Relaxed point defects in Ba8Au5 (C2/m)

Each is one defect in a periodic cell, named by the atoms that it adds and removes. Nearby atoms may have rearranged, and its site needn't be the most stable one. Unless it was free, the lattice is the bulk crystal's, which may come from another functional.

One Ba vacancy (Au30Ba47, net moment 1.1 μB), relaxed in r2SCAN:
77
Lattice="7.9864 -6.5741 -0.0574 7.9864 6.5741 -0.0574 -2.9509 0 30.5893" pbc="T T T"
Au 6.364 -4.386 0.331
Au 6.369 0 0.332
Au 6.364 4.386 0.331
Ba 12.251 0 1.841
Ba 4.264 -2.197 1.885
Ba 8.413 -2.199 1.933
Ba 4.264 2.197 1.885
Ba 8.413 2.199 1.933
Ba 0.428 0 1.996
Au 6.315 -4.387 3.546
Au 6.3 0 3.523
Au 6.315 4.387 3.546
Au 11.047 -2.198 4.196
Au 3.063 0 4.233
Au 11.047 2.198 4.196
Ba 8.959 0 5.549
Ba 8.962 -4.392 5.605
Ba 8.962 4.392 5.605
Ba 5.116 -2.188 5.819
Ba 13.094 0 5.792
Ba 5.116 2.188 5.819
Ba 10.798 -2.205 9.289
Ba 10.798 2.205 9.289
Ba 2.876 0 9.472
Ba 6.944 0 9.703
Ba 6.944 -4.452 9.84
Ba 6.944 4.452 9.84
Au 12.624 0 10.809
Au 4.886 -2.161 11.18
Au 4.886 2.161 11.18
Au 1.773 -2.354 11.649
Au 1.773 2.354 11.649
Au 9.61 0 11.704
Ba 7.589 -2.206 13.25
Ba 11.767 -2.129 13.256
Ba 11.767 2.129 13.256
Ba 7.589 2.206 13.25
Ba 3.363 0 13.421
Ba 1.43 -2.24 17.148
Ba 9.438 0 17.05
Ba 13.538 0 17.11
Ba 1.43 2.24 17.148
Ba 5.49 -2.156 17.264
Ba 5.49 2.156 17.264
Au 11.472 -2.167 18.683
Au 11.472 2.167 18.683
Au 3.413 0 18.755
Au 8.128 -2.174 19.337
Au 0.166 0 19.345
Au 8.128 2.174 19.337
Ba 6.089 -4.403 20.796
Ba 6.059 0 20.846
Ba 6.089 4.403 20.796
Ba 10.168 0 20.942
Ba 2.184 -2.203 21.017
Ba 2.184 2.203 21.017
Ba 7.91 -2.191 24.68
Ba -0.074 0 24.728
Ba 7.91 2.191 24.68
Ba 4.039 -4.383 24.903
Ba 4.031 0 24.914
Ba 4.039 4.383 24.903
Au 1.961 -2.195 26.336
Au 9.951 0 26.279
Au 1.961 2.195 26.336
Au 6.697 -4.384 26.959
Au 6.693 0 26.962
Au 6.697 4.384 26.959
Ba 12.58 0 28.509
Ba 4.593 -2.194 28.569
Ba 8.738 -2.189 28.621
Ba 4.593 2.194 28.569
Ba 8.738 2.189 28.621
Ba 0.755 0 28.674
Au 6.639 -4.385 30.171
Au 6.635 0 30.176
Au 6.639 4.385 30.171

One Au vacancy (Au29Ba48, net moment 1.7 μB), relaxed in r2SCAN:
77
Lattice="7.9864 -6.5741 -0.0574 7.9864 6.5741 -0.0574 -2.9509 0 30.5893" pbc="T T T"
Au 6.383 -4.325 0.32
Au 6.383 4.325 0.32
Ba 12.28 0 1.799
Ba 4.256 -2.217 1.908
Ba 8.436 -2.164 1.931
Ba 4.256 2.217 1.908
Ba 8.436 2.164 1.931
Ba 0.447 0 1.981
Au 6.333 -4.379 3.519
Au 6.333 4.379 3.519
Au 6.316 0 3.575
Au 11.062 -2.185 4.14
Au 11.062 2.185 4.14
Au 3.085 0 4.21
Ba 8.995 -4.379 5.573
Ba 9 0 5.591
Ba 8.995 4.379 5.573
Ba 13.107 0 5.736
Ba 5.118 -2.204 5.812
Ba 5.118 2.204 5.812
Ba 10.872 -2.192 9.447
Ba 10.872 2.192 9.447
Ba 2.884 0 9.51
Ba 6.977 -4.382 9.64
Ba 6.975 0 9.637
Ba 6.977 4.382 9.64
Au 4.914 -2.191 11.128
Au 12.901 0 11.068
Au 4.914 2.191 11.128
Au 9.592 0 11.71
Au 1.605 -2.191 11.772
Au 1.605 2.191 11.772
Ba 7.531 -2.191 13.213
Ba 7.531 2.191 13.213
Ba 11.62 -2.19 13.333
Ba -0.458 0 13.27
Ba 11.62 2.19 13.333
Ba 3.634 0 13.393
Ba 1.402 -2.191 17.139
Ba 9.388 0 17.08
Ba 1.402 2.191 17.139
Ba 13.478 0 17.202
Ba 5.491 -2.191 17.258
Ba 5.491 2.191 17.258
Au 11.417 -2.191 18.701
Au 11.417 2.191 18.701
Au 3.431 0 18.759
Au 8.108 -2.192 19.345
Au 8.108 2.192 19.345
Au 0.122 0 19.404
Ba 6.045 -4.384 20.831
Ba 6.047 0 20.831
Ba 6.045 4.384 20.831
Ba 2.151 -2.191 21.024
Ba 10.137 0 20.965
Ba 2.151 2.191 21.024
Ba 7.913 -2.196 24.669
Ba -0.069 0 24.713
Ba 7.913 2.196 24.669
Ba 4.025 -4.387 24.893
Ba 4.045 0 24.907
Ba 4.025 4.387 24.893
Au 1.974 -2.185 26.335
Au 9.93 0 26.283
Au 1.974 2.185 26.335
Au 6.67 -4.388 26.933
Au 6.67 4.388 26.933
Au 6.712 0 26.96
Ba 4.626 -2.226 28.522
Ba 12.56 0 28.516
Ba 4.626 2.226 28.522
Ba 8.737 -2.226 28.613
Ba 0.659 0 28.605
Ba 8.737 2.226 28.613
Au 6.661 0 30.142
Au 6.647 -4.383 30.192
Au 6.647 4.383 30.192
